Relaxed structures: amorphous SiO2/HfO2 with an oxide layer of 75% Ho and 25% Mo

Each slab has the added oxide between SiO2 below and HfO2 above. Learned potentials melted, quenched and relaxed it. DFT then relaxed only its middle, for up to 12 steps.

A slab (Hf24Ho6Mo2O111Si24), relaxed in r2SCAN:
167
Lattice="10.5 0 0 0 10.5 0 0 0 30" pbc="T T F"
O 3.696 0.195 5.457
O 1.957 2.213 5.495
O 0.95 10.071 5.544
O 6.264 9.827 5.657
O 7.103 7.134 5.83
O 8.821 9.131 5.84
Si 2.177 0.62 5.917
O 6.562 4.452 5.925
O 9.173 5.46 5.921
O 1.336 4.87 6.011
O 0.394 7.495 6.172
Si 5.102 0.3 6.313
O 3.919 3.954 6.269
Si 7.304 8.705 6.285
Si 10.387 9.056 6.328
O 5.554 1.892 6.433
Si 2.313 3.588 6.361
Si 7.601 5.665 6.367
Si 0.138 5.901 6.521
Si 5.445 3.518 6.727
O 2.238 0.575 7.525
O 4.855 10.169 7.797
O 2.057 3.175 7.908
O 6.982 8.707 7.898
O 10.259 9.547 7.87
O 7.612 5.646 7.99
O 0.058 5.784 8.136
O 5.776 3.847 8.317
Si 1.889 1.726 8.593
O 4.657 7.613 8.703
Si 5.565 8.991 8.663
O 0.335 1.472 8.989
Si 6.919 4.729 9.121
O 2.138 7.16 9.234
Si 10.296 10.442 9.199
Si 0.621 6.586 9.467
O 7.96 3.623 9.714
Si 3.631 7.014 9.868
O 2.676 1.617 9.985
O 8.93 10.025 9.958
O 10.264 7.803 10.094
O 5.784 9.53 10.178
O 1.074 10.037 10.253
O 6.309 5.571 10.352
O 3.635 5.518 10.52
O 0.612 5.471 10.601
O 7.909 7.449 10.703
Si 9.052 8.61 10.852
Si 2.173 0.457 11.024
Si 8.469 3.35 11.241
O 4.049 7.849 11.205
O 10.089 3.182 11.343
Si 4.771 9.271 11.428
Si 7.356 6.147 11.459
O 3.566 10.3 11.462
Si 0.588 4.359 11.738
O 2.114 3.837 11.872
O 8.258 4.864 11.907
O 7.831 2.103 11.983
Si 3.279 4.97 12.011
O 8.92 9.182 12.338
O 1.593 0.948 12.432
O 4.558 4.307 12.727
O 5.619 9.452 12.789
Ho 7.527 0.195 12.902
O 6.783 6.642 12.878
O 2.645 6.106 13.035
O 0.205 5.139 13.151
O 5.849 1.795 13.808
Si 1.822 1.642 13.859
Si 1.278 6.189 13.937
O 3.234 2.451 14.014
O 0.51 2.473 14.143
Mo 4.96 3.186 14.243
Si 6.917 5.97 14.338
O 0.678 7.613 14.296
O 6.451 4.434 14.389
O 2.032 0.438 15.047
Ho 5.283 9.111 14.97
O 6.995 10.269 15.049
Ho 10.088 3.994 15.206
O 5.887 6.994 15.154
O 8.265 6.126 15.282
O 1.26 5.46 15.406
O 4.835 3.211 16.019
O 9.799 0.355 16.124
O 8.556 2.911 16.33
Ho 10.463 7.217 16.335
Mo 0.955 0.515 16.594
Ho 7.721 1.006 16.734
O 1.079 2.34 16.705
Hf 6.953 7.051 16.94
O 1.235 9.056 16.949
O 8.532 8.241 17.14
O 5.514 8.671 17.09
O 10.192 4.917 17.37
O 6.888 5.191 17.791
Ho 4.946 3.665 18.228
Hf 8.554 3.85 18.154
O 3.119 5.036 18.197
Hf 1.51 3.782 18.289
O 6.928 2.496 18.429
O 1.252 0.476 18.462
O 3.095 2.523 18.581
O 8.503 0.368 18.658
O 10.436 7.404 18.664
O 3.272 7.652 18.652
O 5.066 0.464 18.844
O 10.183 2.836 18.894
O 6.765 7.504 18.89
Hf 1.524 8.851 19.038
Hf 4.997 8.925 19.089
Hf 8.574 8.854 19.15
O 8.546 5.02 19.927
O 3.14 9.762 19.921
O 1.362 4.917 20.003
O 5.074 5.002 19.99
Hf 3.258 6.14 19.974
O 6.828 9.624 20.039
O 10.302 9.632 19.993
Hf 6.759 1.123 20.057
Hf 3.363 1.222 20.093
Hf 10.233 1.186 20.107
Hf 6.744 6.046 20.242
Hf 10.288 6.145 20.242
O 1.523 1.971 20.698
O 8.49 2.013 20.741
O 5.068 2.194 20.681
O 1.548 7.422 20.663
O 4.978 7.463 20.67
O 8.59 7.46 20.706
O 3.273 0.96 22.326
O 6.778 0.96 22.326
O 10.276 0.959 22.327
O 3.281 6.21 22.326
O 6.782 6.21 22.323
O 10.278 6.209 22.325
O 3.281 3.487 22.526
O 6.783 3.488 22.523
O 10.281 3.488 22.524
O 3.28 8.739 22.521
O 6.779 8.738 22.518
O 10.281 8.737 22.521
Hf 1.53 2.376 22.812
Hf 5.033 2.377 22.811
Hf 8.531 2.375 22.812
Hf 1.531 7.626 22.808
Hf 5.03 7.626 22.806
Hf 8.53 7.626 22.805
Hf 3.282 4.961 23.913
Hf 6.783 4.965 23.911
Hf 10.281 4.961 23.913
Hf 3.279 10.213 23.911
Hf 6.779 10.21 23.91
Hf 10.278 10.212 23.911
O 1.528 1.007 24.285
O 5.027 1.008 24.283
O 8.528 1.008 24.287
O 1.53 3.815 24.34
O 5.034 3.818 24.337
O 8.531 3.818 24.337
O 1.531 6.257 24.281
O 5.033 6.258 24.28
O 8.53 6.261 24.284
O 1.529 9.066 24.333
O 5.03 9.066 24.334
O 8.527 9.067 24.33

A slab (Hf24Ho6Mo2O111Si24), relaxed in r2SCAN:
167
Lattice="10.5 0 0 0 10.5 0 0 0 30" pbc="T T F"
O 8.274 3.358 5.441
O 6.327 1.685 5.522
O 5.627 4.313 5.756
O 10.084 5.055 5.85
O 4.597 10.316 5.882
O 1.891 0.118 5.981
Si 6.782 3.162 6.012
O 0.167 2.249 6.155
Si 9.652 3.538 6.296
O 1.067 7.062 6.303
O 9.02 7.674 6.322
O 9.786 10.264 6.282
Si 5.993 0.391 6.45
O 7.184 9.766 6.384
O 3.271 8.268 6.522
O 3.303 5.57 6.597
Si 3.222 9.884 6.602
Si 0.534 0.724 6.684
Si 10.114 6.482 6.66
Si 8.67 9.215 6.812
Si 4.653 4.762 7.022
Si 2.508 6.942 7.014
O 6.888 3.154 7.641
O 4.352 3.371 7.858
O 9.363 3.619 7.88
O 5.704 0.952 7.974
O 5.41 5.811 7.987
O 3.261 10.345 8.154
O 0.81 0.624 8.314
O 9.987 6.098 8.252
Si 5.638 2.513 8.447
O 8.748 9.251 8.434
O 2.224 7.022 8.607
Si 9.175 4.836 8.918
O 6.569 7.898 8.932
Si 2.168 0.381 9.204
O 7.698 5.417 9.182
Si 6.348 6.304 9.187
Si 7.75 8.821 9.638
O 5.446 2.684 10.025
Si 1.967 7.801 10.049
O 1.807 9.446 10.039
O 9.995 4.299 10.222
O 2.503 1.357 10.38
O 5.482 5.908 10.493
O 8.597 7.763 10.545
O 7.377 10.05 10.568
O 0.636 7.297 10.853
O 7.869 2.416 10.985
O 3.165 7.61 11.184
Si 6.358 2.599 11.327
Si 0.158 3.599 11.517
Si 9.829 7.989 11.556
O 0.106 1.973 11.745
O 1.7 4.182 11.744
Ho 8.589 0.658 11.917
O 10.16 9.558 11.877
Si 5.544 5.466 12.012
Ho 1.639 0.394 12.074
O 6.158 3.958 12.264
O 5.783 1.494 12.431
O 3.876 9.946 12.512
O 4.058 5.236 12.615
O 6.571 6.503 12.703
O 9.856 4.232 12.767
O 9.273 7.165 12.882
Si 2.483 4.916 12.95
Mo 2.955 7.987 13.059
Si 4.606 0.649 13.264
O 1.942 6.406 13.332
O 3.381 1.816 13.365
Si 7.93 6.634 13.59
O 1.756 9.111 13.636
O 7.77 10.317 13.828
O 8.164 2.457 13.945
Si 9.098 3.789 14.089
O 4.215 7.771 14.168
O 2.383 4.014 14.316
O 8.035 5.075 14.256
Ho 5.99 3.07 14.463
O 5.213 0.637 14.764
Si 2.781 2.479 14.78
O 7.563 7.439 14.938
O 1.687 1.484 15.32
O 10.093 3.717 15.332
Mo 7.949 0.587 15.388
O 5.531 4.942 15.429
O 9.648 0.64 15.65
O 4.03 2.803 15.806
O 6.957 2.019 16.154
Hf 6.948 6.056 16.196
O 7.445 9.921 16.664
O 8.461 5.184 16.977
Ho 0.906 0.368 17.06
Ho 5.087 1.161 17.087
Ho 3.973 4.902 17.07
Hf 10.207 4.297 17.194
O 0.792 5.979 17.324
O 5.597 6.706 17.538
O 9.903 9.152 17.667
O 2.979 1.101 17.788
O 10.385 2.222 17.846
O 5.407 3.784 17.996
O 1.981 8.79 18.149
O 2.297 3.87 18.408
Hf 0.382 7.557 18.5
O 5.753 9.356 18.47
Hf 8.087 9.226 18.565
O 8.873 7.245 19.043
O 9.284 4.073 19.071
O 5.773 1.56 19.221
O 8.434 0.417 19.419
O 3.794 5.978 19.44
Hf 5.492 7.211 19.449
Hf 2.48 2.017 19.454
O 0.988 0.616 19.572
Hf 9.57 2.087 19.661
Hf 5.846 3.564 19.848
O 6.772 5.607 19.927
O 0.468 5.895 20.033
Hf 2.244 9.515 19.974
Hf 2.205 4.96 20.092
Hf 8.842 5.576 20.195
Hf 5.528 10.32 20.172
O 3.645 0.547 20.33
O 7.021 8.498 20.37
O 0.788 3.043 20.512
O 3.86 3.304 20.504
O 0.695 8.386 20.464
O 4.12 8.501 20.465
O 7.664 2.976 20.553
O 2.248 4.455 22.141
O 5.749 4.459 22.142
O 9.24 4.46 22.143
O 2.248 9.704 22.136
O 5.749 9.707 22.137
O 9.239 9.708 22.137
O 2.251 1.929 22.331
O 5.752 1.931 22.337
O 9.25 1.932 22.335
O 2.25 7.178 22.333
O 5.75 7.18 22.337
O 9.249 7.181 22.335
Hf 0.501 3.044 22.623
Hf 4.001 3.044 22.623
Hf 7.5 3.049 22.626
Hf 0.501 8.292 22.619
Hf 4.002 8.293 22.62
Hf 7.5 8.298 22.623
Hf 2.251 0.456 23.719
Hf 5.751 0.458 23.723
Hf 9.249 0.459 23.721
Hf 2.25 5.707 23.723
Hf 5.751 5.708 23.727
Hf 9.249 5.709 23.726
O 0.502 1.604 24.148
O 4 1.603 24.149
O 7.502 1.606 24.149
O 0.499 4.413 24.094
O 4 4.413 24.096
O 7.498 4.415 24.104
O 0.501 6.855 24.149
O 0.498 9.663 24.089
O 4 9.662 24.091
O 7.498 9.664 24.099
O 4 6.855 24.15
O 7.502 6.857 24.151

A slab (Hf24Ho6Mo2O111Si24), relaxed in r2SCAN:
167
Lattice="10.5 0 0 0 10.5 0 0 0 30" pbc="T T F"
O 10.432 10.447 5.354
O 2.629 0.649 5.455
O 0.204 5.222 5.452
O 7.85 9.579 5.477
O 0.784 2.546 5.632
O 2.8 4.302 5.571
O 8.093 5.905 5.643
O 5.471 4.987 5.683
O 6.049 7.687 5.836
O 9.876 7.841 5.805
Si 1.084 0.961 5.935
O 5.212 10.276 5.851
Si 1.238 4.073 6.033
Si 9.383 9.387 6.047
Si 6.55 6.152 6.15
O 4.524 2.376 6.167
Si 9.622 6.257 6.152
Si 6.425 9.243 6.235
Si 4.026 0.804 6.323
Si 4.257 4.004 6.266
O 1.032 0.646 7.523
O 1.184 4.244 7.645
O 6.723 6.075 7.744
O 9.28 9.691 7.652
O 4.113 4.438 7.824
O 9.85 6.064 7.771
O 6.734 9.429 7.837
O 3.598 0.367 7.856
Si 2.177 0.593 8.645
Si 8.024 10.09 8.6
O 7.815 1.216 8.691
Si 0.467 5.274 8.665
O 4.263 6.996 8.726
O 5.628 2.714 8.97
Si 5.821 6.607 9.015
O 2.452 2.108 9.253
Si 4.77 4.012 9.271
O 1.735 6.028 9.274
Si 6.551 1.584 9.74
O 10.023 4.621 9.78
Si 3.002 6.882 9.807
O 2.368 8.356 9.822
O 5.716 5.214 9.902
O 1.469 0.05 9.98
O 8.383 9.424 9.987
O 5.862 0.101 10.14
O 6.411 7.706 10.064
O 3.882 3.68 10.588
Si 2.557 2.756 10.711
Si 1.462 9.203 10.841
Si 6.191 9.143 10.928
O 10.437 8.694 11.123
O 6.879 2.252 11.181
O 1.385 3.682 11.23
O 3.478 6.374 11.231
Si 10.455 4.431 11.322
Si 8.962 9.516 11.583
O 9.373 0.596 11.725
O 9.446 3.322 11.934
O 4.945 8.724 11.86
O 2.655 1.667 11.962
O 7.341 9.405 12.042
O 0.008 5.782 12.13
Ho 5.3 6.138 12.294
O 2.1 9.209 12.325
Si 9.418 1.889 12.671
Si 6.61 2.532 12.777
Ho 3.961 10.251 13.026
O 6.457 4.138 13.096
Ho 0.61 7.494 13.183
O 9.277 8.803 13.174
O 5.313 1.698 13.315
Si 1.895 1.997 13.429
O 0.315 1.702 13.501
O 8.029 2.054 13.542
O 7.027 7.06 13.571
O 2.292 3.507 13.882
Si 8.321 7.914 14.171
O 4.611 6.337 14.277
O 2.769 1.058 14.409
O 1.785 6.084 14.466
O 9.356 6.776 14.654
O 10.197 4.081 14.835
Ho 7.921 4.702 14.872
O 1.296 8.999 14.94
O 4.661 9.389 14.961
Ho 4.262 2.705 15.108
Hf 5.752 7.552 15.238
Mo 1.281 4.66 15.299
O 7.531 8.768 15.317
O 6.341 3.041 15.755
O 9.642 9.97 16.101
O 6.887 6.146 16.217
O 2.578 3.659 16.325
Mo 0.74 9.453 16.5
Hf 4.304 9.979 16.825
O 3.707 1.395 16.901
O 0.776 5.498 16.866
O 2.677 8.829 17.126
O 8.403 4.196 17.157
O 5.583 8.378 17.234
Ho 7.804 9.785 17.373
O 6.028 0.621 17.537
Hf 7.15 2.641 17.536
O 1.139 0.53 17.55
O 0.361 8.056 17.658
O 8.698 1.377 17.779
O 0.306 2.984 18.019
Hf 2.384 2.483 18.053
Hf 7.511 5.732 18.074
O 5.916 4.382 18.203
O 7.818 7.815 18.47
Hf 0.481 4.841 18.68
O 2.506 4.445 18.796
Hf 10.288 1.072 19.026
Hf 2.509 8.152 19
O 9.295 5.902 19.131
O 4.023 6.735 19.11
O 4.11 9.566 19.102
O 9.289 9.803 19.116
O 4.045 2.583 19.348
Hf 5.718 8.004 19.261
Hf 9.824 7.905 19.408
Hf 5.322 1.022 19.514
O 6.772 2.243 19.543
Hf 4.435 4.687 19.472
O 1.215 6.608 19.701
O 1.408 2.093 19.888
O 6.526 6.199 19.941
O 1.21 9.405 19.888
O 6.58 9.771 19.861
O 5.16 8 21.302
O 0.066 4.434 21.417
O 5.104 4.611 21.4
O 10.366 0.784 21.454
O 10.351 7.811 21.465
O 5.286 0.927 21.611
O 2.551 4.43 21.613
O 2.474 7.892 21.554
O 2.491 0.774 21.7
Hf 1.651 2.638 21.841
Hf 6.478 9.587 21.847
O 7.746 4.131 21.903
Hf 1.444 6.093 21.86
Hf 1.363 9.589 21.924
Hf 6.687 5.957 22.03
O 7.722 7.983 22.074
O 7.797 0.499 22.499
Hf 6.598 2.436 22.989
Hf 3.961 7.865 22.968
Hf 9.325 4.316 23.087
Hf 4.08 4.566 23.122
Hf 9.383 7.658 23.125
Hf 4.013 0.679 23.221
Hf 9.558 0.979 23.22
O 3.237 2.643 23.291
O 0.322 2.642 23.367
O 0.131 6.069 23.429
O 5.309 6.395 23.405
O 5.256 9.402 23.417
O 8.191 6.009 23.548
O 2.818 6.183 23.458
O 2.706 9.526 23.53
O 10.229 9.553 23.573
O 8.409 2.589 23.929
O 5.769 3.922 23.909
O 5.539 1.369 24.229

A slab (Hf24Ho6Mo2O111Si24), relaxed in r2SCAN:
167
Lattice="10.5 0 0 0 10.5 0 0 0 30" pbc="T T F"
O 8.019 7.15 5.398
O 6.321 9.27 5.503
O 5.318 6.712 5.65
O 4.869 4.063 5.791
O 8.17 0.663 5.853
O 5.598 1.404 6.025
O 0.346 6.641 6.045
Si 6.573 7.713 5.976
O 3.066 2.214 6.203
Si 6.651 0.181 6.29
O 2.818 5.676 6.296
O 0.367 1.914 6.441
Si 4.449 5.534 6.39
Si 9.285 6.987 6.436
Si 4.62 2.615 6.523
O 8.524 3.012 6.622
Si 9.27 1.555 6.718
O 1.88 10.378 6.768
Si 1.857 1.486 7
Si 1.638 6.504 7.047
O 9.398 8.479 7.089
O 8.886 5.684 7.319
O 2.342 7.92 7.367
O 6.735 7.722 7.596
Si 8.494 4.187 7.735
O 6.513 10.289 7.888
O 9.37 0.597 8.041
O 4.791 5.529 7.986
Si 1.972 9.331 8.002
O 4.869 2.918 8.124
Si 9.541 9.507 8.345
O 7.057 4.287 8.435
O 1.124 5.967 8.513
O 2.27 1.735 8.588
Si 6.81 8.898 8.706
O 9.59 3.572 8.763
Si 5.484 4.293 8.78
O 0.569 9.319 8.838
O 3.149 9.835 8.994
O 8.355 9.033 9.339
Si 3.056 0.769 9.748
O 5.912 8.968 10.016
Si 0.795 6.14 10.134
O 4.62 0.882 10.306
Si 9.383 3.767 10.394
O 5.391 4.473 10.351
O 10.186 7.217 10.614
O 0.15 4.708 10.799
O 2.04 0.691 10.943
O 8.131 4.745 10.883
O 2.188 6.367 10.919
Si 5.653 10.312 11.022
O 7.207 0.507 11.192
O 9.073 2.399 11.233
Si 6.564 4.484 11.489
Ho 9.24 9.094 11.475
O 6.61 2.961 12.021
Si 7.742 1.82 12.057
O 5.292 9.634 12.384
O 0.016 10.423 12.373
Si 1.583 0.334 12.491
O 6.362 5.651 12.497
Si 2.34 6.067 12.54
O 2.453 4.44 12.568
O 8.139 7.832 12.641
Ho 9.313 6.065 12.716
Ho 5.716 7.622 13.006
O 1.822 1.815 13.143
O 3.561 6.889 13.226
O 2.401 9.653 13.166
O 0.973 6.612 13.303
O 7.95 1.434 13.61
Si 2.353 3.229 13.649
O 3.885 3.11 14.225
O 8.656 5 14.356
Ho 2.138 8.163 14.664
O 1.346 3.687 14.799
O 6.384 8.215 14.92
Si 7.348 1.462 15.142
O 5.745 1.698 15.301
O 6.005 4.436 15.677
O 7.642 0.009 15.832
O 1.441 9.821 15.806
Mo 4.746 3.279 15.876
O 9.265 8.223 15.927
O 7.959 2.616 16.114
Mo 7.592 8.609 16.149
Hf 8.256 4.706 16.171
O 3.336 4.24 16.491
O 2.998 1.542 16.613
O 2.979 7.35 16.584
Si 1.665 0.581 16.679
Hf 1.341 3.674 16.74
O 10.238 4.85 16.703
O 7.481 6.581 16.708
O 0.431 1.671 16.794
O 5.104 2.82 17.749
O 6.821 8.732 17.79
O 1.817 0.141 18.349
Ho 7.084 1.59 18.286
O 1.808 5.215 18.327
Ho 10.375 6.413 18.332
Hf 3.235 6.761 18.368
O 8.844 0.185 18.524
O 5.182 0.364 18.506
O 8.959 2.744 18.527
O 8.417 5.228 18.489
O 1.694 2.707 18.645
O 5.185 5.908 18.596
Hf 3.615 1.611 18.659
Hf 7.1 6.804 18.774
Hf 10.42 1.488 18.926
O 1.421 7.757 19.097
O 8.972 7.768 19.165
O 3.774 8.405 19.523
O 6.789 3.101 19.886
Hf 5.225 4.406 20.029
Hf 1.922 9.398 19.998
Hf 8.539 9.462 20.047
O 3.69 3.056 20.072
Hf 8.683 4.014 20.076
Hf 1.732 4.142 20.11
Hf 5.299 9.61 20.052
O 6.749 8.262 20.25
O 10.476 5.408 20.37
O 0.054 10.424 20.428
O 3.447 0.315 20.474
O 7.001 0.335 20.479
O 10.495 2.829 20.484
O 3.368 5.548 20.513
O 6.986 5.558 20.551
O 1.724 4.367 22.161
O 5.219 4.369 22.164
O 8.729 4.371 22.163
O 1.719 9.618 22.156
O 5.229 9.62 22.157
O 8.723 9.621 22.156
O 1.728 1.647 22.344
O 5.222 1.647 22.349
O 8.725 1.647 22.35
O 1.725 6.893 22.354
O 5.224 6.895 22.352
O 8.722 6.896 22.352
Hf 3.474 0.529 22.635
Hf 6.973 0.53 22.638
Hf 10.475 0.527 22.636
Hf 3.474 5.776 22.646
Hf 6.973 5.779 22.643
Hf 10.473 5.777 22.646
Hf 1.726 3.111 23.742
Hf 5.223 3.112 23.744
Hf 8.727 3.112 23.743
Hf 1.724 8.362 23.741
Hf 5.225 8.364 23.74
Hf 8.724 8.367 23.741
O 3.469 4.403 24.12
O 6.974 4.405 24.114
O 10.478 4.405 24.12
O 3.471 9.653 24.103
O 6.976 9.659 24.112
O 10.473 9.657 24.111
O 3.474 1.959 24.169
O 6.973 1.965 24.166
O 10.477 1.962 24.163
O 3.476 7.213 24.172
O 6.972 7.216 24.169
O 10.472 7.215 24.169

A slab (Hf24Ho6Mo2O111Si24), relaxed in r2SCAN:
167
Lattice="10.5 0 0 0 10.5 0 0 0 30" pbc="T T F"
O 5.676 0.878 5.329
O 5.989 3.707 5.461
O 4.788 8.552 5.545
O 7.83 5.786 5.737
O 5.156 6.067 6.092
Si 5.198 10.013 6.148
Si 5.959 2.256 6.211
Si 6.423 5.077 6.237
O -0.001 6.681 6.184
O 2.629 6.923 6.224
Si 4.192 7.309 6.451
O 2.158 2.069 6.606
O 1.403 4.589 6.601
Si 8.938 6.659 6.592
O 8.448 8.192 6.585
O 8.978 0.225 6.82
O 7.445 2.252 6.835
O 3.774 10.405 6.817
Si 1.363 6.176 6.924
O 10.113 2.678 7.127
O 6.44 9.789 7.169
O 4.737 2.256 7.312
Si 1.163 3.161 7.287
Si 3.377 1.341 7.401
Si 8.837 1.728 7.432
Si 8.029 9.513 7.377
O 6.666 4.734 7.832
O 4.245 7.67 8.049
O 8.926 6.031 8.102
O 1.363 6.406 8.552
O 6.693 7.176 8.673
O 1.645 3.34 8.843
Si 7.486 5.762 8.786
O 2.813 1.052 8.899
O 8.643 1.626 9.04
O 8.263 9.516 8.988
Si 5.213 7.354 9.289
Si 1.39 4.898 9.563
O 4.934 5.831 9.821
Si 8.339 0.318 9.982
O 7.854 5.402 10.303
O 0.079 4.614 10.421
Si 2.735 0.838 10.464
O 4.877 8.361 10.519
O 2.643 4.962 10.615
O 2.908 9.81 10.835
O 9.574 10.487 10.941
O 7.183 0.791 11.031
O 1.264 1.225 11.061
Si 4.108 5.375 11.13
O 9.943 7.197 11.133
O 3.792 1.826 11.16
O 2.04 7.576 11.381
Si 8.593 6.303 11.476
Si 3.466 8.405 11.48
O 4.844 4.117 11.878
Si 0.262 0.283 11.958
Ho 9.974 3.336 12.012
O 7.547 7.401 11.955
O 4.168 6.648 12.136
Si 0.616 7.71 12.106
Si 4.441 2.622 12.371
Si 7.183 1.27 12.628
O 8.841 5.167 12.619
O 0.632 9.313 12.598
O 8.052 2.628 12.912
O 5.661 1.787 12.976
Ho 5.852 7.689 13.034
O 3.977 9.002 12.956
O 10.496 1.184 13.237
O 0.438 6.904 13.496
O 7.54 0.019 13.554
O 3.403 2.79 13.624
O 0.751 4.02 13.575
Ho 7.708 4.551 14.419
O 2.985 5.443 14.396
Mo 2.247 3.952 14.483
O 6.436 6.288 14.573
O 2.893 0.444 14.664
Si 10.211 6.938 14.939
O 2.38 8.35 14.938
O 5.583 9.02 14.882
Mo 3.763 9.457 14.893
Ho 0.665 10.171 14.97
O 9.563 8.442 15.081
O 9.302 5.644 15.34
Ho 7.66 9.582 15.459
O 10.322 1.274 16.048
O 0.857 6.611 16.053
O 1.814 3.655 16.174
O 7.018 4.639 16.574
Hf 6.045 6.555 16.578
O 4.144 6.813 16.591
O 7.856 0.699 16.795
O 3.796 9.505 16.776
Hf 2.364 7.565 17.019
Si 9.197 1.52 17.147
O 1 9.192 17.064
Ho 0.229 4.846 17.221
O 6.97 8.268 17.166
O 9.101 3.121 17.572
O 1.783 5.992 18.292
Hf 7.619 4.472 18.528
O 9.153 5.734 18.535
O 6.025 5.757 18.511
O 5.718 0.466 18.64
O 9.657 0.783 18.574
O 2.217 0.563 18.775
O 9.181 8.716 18.825
Hf 3.959 9.911 18.797
O 2.61 8.354 19.007
Hf 7.237 9.383 18.997
Hf 0.536 9.617 18.963
O 5.31 8.478 19.345
O 7.47 2.807 19.764
O 4.067 2.759 19.983
O 0.563 2.893 19.983
Hf 5.747 1.7 20.216
Hf 2.044 6.656 20.175
Hf 5.791 6.724 20.239
Hf 9.27 7.001 20.175
Hf 2.296 1.874 20.257
Hf 9.412 1.855 20.274
O 0.529 8.091 20.336
O 7.463 7.985 20.425
O 7.506 0.32 20.609
O 7.498 5.472 20.621
O 4.007 0.285 20.698
O 0.411 0.391 20.719
O 0.408 5.619 20.727
O 3.938 5.933 20.656
O 2.227 1.508 22.322
O 5.727 1.512 22.322
O 9.22 1.513 22.323
O 2.228 6.758 22.321
O 5.725 6.761 22.32
O 9.219 6.762 22.321
O 2.232 4.232 22.513
O 5.732 4.235 22.518
O 9.231 4.236 22.518
O 2.232 9.483 22.514
O 5.732 9.485 22.519
O 9.23 9.487 22.518
Hf 0.482 0.099 22.806
Hf 3.983 0.099 22.806
Hf 7.48 0.102 22.81
Hf 0.481 5.349 22.805
Hf 3.981 5.35 22.805
Hf 7.48 5.352 22.808
Hf 2.232 2.763 23.905
Hf 5.731 2.764 23.908
Hf 9.23 2.766 23.907
Hf 2.232 8.012 23.904
Hf 5.732 8.012 23.907
Hf 9.23 8.015 23.906
O 0.478 1.47 24.275
O 3.982 1.469 24.278
O 7.477 1.473 24.282
O 0.484 3.911 24.331
O 3.979 3.911 24.332
O 7.482 3.914 24.334
O 0.478 6.72 24.273
O 3.981 6.718 24.277
O 7.476 6.722 24.28
O 0.484 9.16 24.331
O 3.981 9.16 24.332
O 7.483 9.163 24.334
